Relaxed structures from a DFT study of an O vacancy near the interface of HfO2/SiO2 on Si0.75Ge0.25(001) strained to Si

They can include metastable forms and reference structures, such as a clean host or a free molecule. Learned potentials proposed many of the starting structures, and made any amorphous part.

A reaction's end (Ge22H5Hf33O129Si100, charge +1), relaxed in HSE06:
289
Lattice="10.8885 0 0 0 10.8885 0 1.0626 -0.3853 38.1647" pbc="T T T"
O 2.867 2.753 0.12
Si 4.069 3.852 0.239
O 8.34 8.129 0.174
Si 9.502 9.264 0.221
Si 1.617 1.739 0.343
Si 2.025 7.063 0.3
Si 4.098 9.391 0.309
Si 7.228 6.979 0.422
Si 7.52 1.798 0.508
Si 9.158 3.562 0.518
Si 0.273 8.136 1.521
Ge 2.852 0.055 1.572
Si 5.699 2.772 1.635
Si 3.094 5.504 1.647
Si 8.539 0.046 1.652
Ge 5.614 8.177 1.659
Ge 0.089 2.746 1.785
Ge 8.325 5.386 1.762
Si 4.324 1.371 2.966
Ge 1.585 4.208 3.012
Si 9.84 6.785 2.984
Si 1.546 9.516 2.996
Ge 7.05 9.61 2.995
Si 4.36 6.795 3.131
Si 9.791 1.284 3.195
Si 6.939 4.086 3.161
Si 5.644 0.038 4.399
Ge 2.96 2.736 4.38
Si 8.377 2.709 4.446
Si 2.943 8.195 4.389
Ge 8.436 8.156 4.374
Si 0.232 5.502 4.456
Si 5.678 5.469 4.54
Si 0.288 10.84 4.493
Si 1.619 1.363 5.828
Si 7.011 1.364 5.775
Si 4.288 4.102 5.811
Si 9.767 4.088 5.801
Si 1.6 6.849 5.774
Si 4.318 9.542 5.791
Si 9.778 9.518 5.802
Si 7.073 6.825 5.851
Si 3.002 0.038 7.188
Ge 8.395 0.007 7.163
Si 0.242 2.728 7.185
Ge 5.647 2.714 7.166
Ge 2.94 5.483 7.188
Si 8.447 5.466 7.194
Ge 0.222 8.144 7.194
Si 5.691 8.193 7.193
Si 4.331 1.364 8.608
Si 9.777 1.368 8.563
Si 1.577 4.103 8.571
Ge 7.038 4.11 8.568
Si 4.354 6.816 8.579
Si 9.763 6.795 8.62
Si 7.049 9.535 8.584
Ge 1.616 9.559 8.575
Si 11.077 -0.01 9.941
Si 2.988 2.792 9.915
Si 5.735 0.027 9.957
Ge 8.395 2.696 9.994
Si 11.136 5.45 9.973
Si 5.673 5.462 9.971
Ge 3.008 8.171 10.005
Si 8.404 8.183 9.961
Si 1.598 1.392 11.143
Si 9.742 4.13 11.317
Si 7.029 6.833 11.306
Si 4.435 9.567 11.329
Si 7.036 1.327 11.443
Si 4.349 4.106 11.377
Si 1.593 6.797 11.371
Si 9.736 9.526 11.385
Ge 3.014 0.117 12.526
Ge 11.099 2.659 12.544
Si 3.022 5.519 12.729
Ge 8.377 5.509 12.735
Si 11.123 8.165 12.734
Si 8.38 -0.055 12.839
Si 5.689 2.728 12.795
Ge 5.763 8.189 12.798
Ge 1.612 4.046 13.897
Si 1.698 9.594 13.872
Si 4.343 1.312 14.119
Si 9.808 1.319 14.053
Si 7.048 4.098 14.175
Si 9.786 6.836 14.184
Si 4.274 6.932 14.204
Ge 7.123 9.482 14.459
Si 0.574 0.173 15.267
Si 2.674 2.471 15.252
Si 8.752 2.936 15.339
Si 10.973 5.163 15.268
Si 5.812 5.687 15.447
Si 3.288 8.78 15.378
Si 5.109 10.398 15.455
O 1.602 1.345 15.749
O 9.861 4.055 15.816
Si 8.485 7.889 15.905
O 7.11 6.725 16.21
H 0.849 5.763 16.38
O 8.165 2.151 16.644
O 3.05 3.292 16.598
O 11.15 10.225 16.648
O 2.468 8.661 16.824
H 5.314 -0.054 16.866
O 5.116 5.404 16.889
H 6.879 6.727 17.151
Si 1.231 9.356 17.638
O 6.414 3.488 17.977
Si 7.809 2.668 18.138
Si 2.532 3.349 18.13
O 9.938 5.872 18.083
O 1.012 3.957 18.216
Si 9.696 7.469 18.234
O 11.125 8.216 18.218
Si 5.266 4.577 18.283
O 9.157 3.447 18.625
O 2.605 1.87 18.738
O 3.778 4.185 18.795
Si 10.436 4.465 18.779
O 1.862 10.236 18.829
O 7.377 1.467 19.093
O 5.952 5.52 19.403
Si 1.986 0.727 19.686
O 8.933 7.762 19.668
O 11.377 1.243 20.041
O 6.583 10.053 20.11
O 10.654 4.743 20.333
Si 7.454 0.52 20.393
O 9.051 0.245 20.562
O 2.854 0.547 21.022
Si 6.353 5.176 20.952
Si 10.304 1.014 21.202
O 7.78 4.505 21.224
Si 9.15 7.987 21.293
Hf 5.934 8.801 21.478
O 5.229 4.164 21.56
O 6.34 6.662 21.611
O 10.35 8.91 21.651
O 7.007 1.186 21.78
O 3.2 5.752 21.806
O 9.976 2.41 22.026
Hf 9.674 4.459 21.973
O 4.085 8.221 21.963
O 9.251 6.57 22.131
O 7.828 8.569 22.139
O 2.825 3.135 22.317
Si 3.845 4.368 22.339
O 1.504 7.68 22.297
O 10.92 0.247 22.487
Si 2.972 7.185 22.504
O 5.323 10.28 22.733
Hf 3.104 1.02 22.936
Hf 11.524 9.214 23.247
O 11.243 4.802 23.28
Hf 7.555 6.653 23.448
O 2.524 9.943 23.428
Hf 6.532 0.849 23.685
O 4.854 1.948 23.731
O 1.529 1.804 23.837
O 6.44 5.031 23.948
O 3.802 4.611 23.987
Hf 10.387 1.531 24.108
O 8.36 1.99 24.137
O 8.823 4.877 24.06
O 5.844 7.633 24.135
O 3.32 7.224 24.174
Hf 1.804 3.818 24.313
Hf 4.385 9.207 24.291
O 11.42 7.821 24.796
Hf 10.394 6.023 24.879
O 8.699 7.44 24.91
O 10.6 10.604 24.886
O 6.182 10.155 25.041
Hf 7.458 3.617 25.148
Hf 5.011 5.931 25.118
O 3.672 0.323 25.195
O 10.972 3.064 25.398
O 1.348 5.479 25.59
O 6.542 1.681 25.675
Hf 4.507 2.192 25.862
O 2.677 2.996 26.022
O 5.548 4.014 26.048
Hf 2.12 7.311 26.153
O 3.676 8.769 26.179
O 6.666 6.273 26.455
O 3.725 6.028 26.64
O 9.754 5.995 26.747
O 8.574 9.765 26.665
Hf 6.787 -0.251 26.91
Hf 8.272 7.582 26.923
Hf 10.494 10.423 26.94
O 1.427 0.77 27.003
O 7.953 3.755 27.04
O 1.249 9.115 27.016
Hf 2.983 10.465 27.066
O 9.902 1.455 27.186
Hf 0.907 2.708 27.309
O 4.663 0.881 27.484
O 6.482 8.811 27.709
Hf 6.483 4.92 28.032
O 1.91 6.893 28.205
O 9.946 7.93 28.163
O 7.233 1.139 28.325
O 10.356 3.915 28.343
Hf 8.843 2.498 28.523
O 2.222 3.777 28.459
O 4.891 3.664 28.587
Hf 3.349 5.466 28.632
O 7.994 6.178 28.681
Hf 9.927 5.858 28.897
O 5.192 6.388 28.983
O 2.742 9.713 29.02
O 10.597 10.323 29.018
Hf 11.692 8.507 29.125
Hf 5.575 1.88 29.352
O 0.902 1.867 29.505
Hf 5.755 8.324 29.545
O 7.277 3.472 29.551
O 5.383 10.473 29.786
O 3.713 1.503 30.043
O 11.039 6.934 30.257
O 9.244 1.867 30.407
Hf 2.339 2.967 30.351
O 2.88 5.098 30.517
O 7.364 8.211 30.533
Hf 10.874 0.483 30.731
Hf 3.591 10.358 30.67
O 9.53 4.641 30.909
O 4.398 8.476 31.043
O 0.885 9.353 31.031
O 5.842 2.492 31.391
Hf 7.913 3.238 31.547
O 1.932 0.843 31.751
O 1.055 3.684 31.812
Si 10.575 4.489 32.122
Si 7.705 8.409 32.098
O 3.504 3.386 32.209
O 7.069 4.918 32.249
Hf 11.153 7.862 32.299
O 9.87 0.099 32.426
O 2.394 7.208 32.412
O 9.165 7.85 32.355
O 7.458 9.953 32.478
Hf 2.511 5.183 32.609
Si 4.821 2.594 32.665
O 7.808 1.708 32.787
O 11.235 5.808 32.763
O 3.203 9.836 32.845
O 6.503 7.589 32.916
O 4.24 1.116 33.026
Si 8.404 0.249 33.081
Si 2.733 0.47 33.139
O 4.731 5.951 33.102
Hf 4.051 7.949 33.117
O 9.778 3.579 33.237
Si 6.379 5.939 33.255
O 5.423 3.298 34.007
O 11.187 8.7 34.098
O 1.922 0.78 34.463
O 2.441 5.198 34.571
O 8.268 0.063 34.705
O 7.19 5.843 34.669
Si 9.991 3.423 34.894
O 3.419 7.607 34.973
O 11.515 2.874 35.248
O 8.806 2.489 35.431
O 9.633 4.896 35.44
O 9.269 7.452 35.421
O 3.493 2.519 35.503
Si 5.116 2.776 35.536
Si 10.764 8.122 35.533
Si 1.961 1.943 35.6
Si 8.491 6.049 35.63
Si 2.45 6.443 35.597
Si 7.816 1.231 35.721
O 6.206 1.556 35.667
O 11.834 6.968 35.892
O 5.452 3.759 36.799
O 10.826 9.187 36.791
O 1.882 1.245 37.061
O 2.865 5.876 37.069
O 7.883 5.979 37.135
O 8.128 0.773 37.231
H 5.819 9.582 37.275
H 10.714 3.617 37.366
O 4.044 7.915 38.001
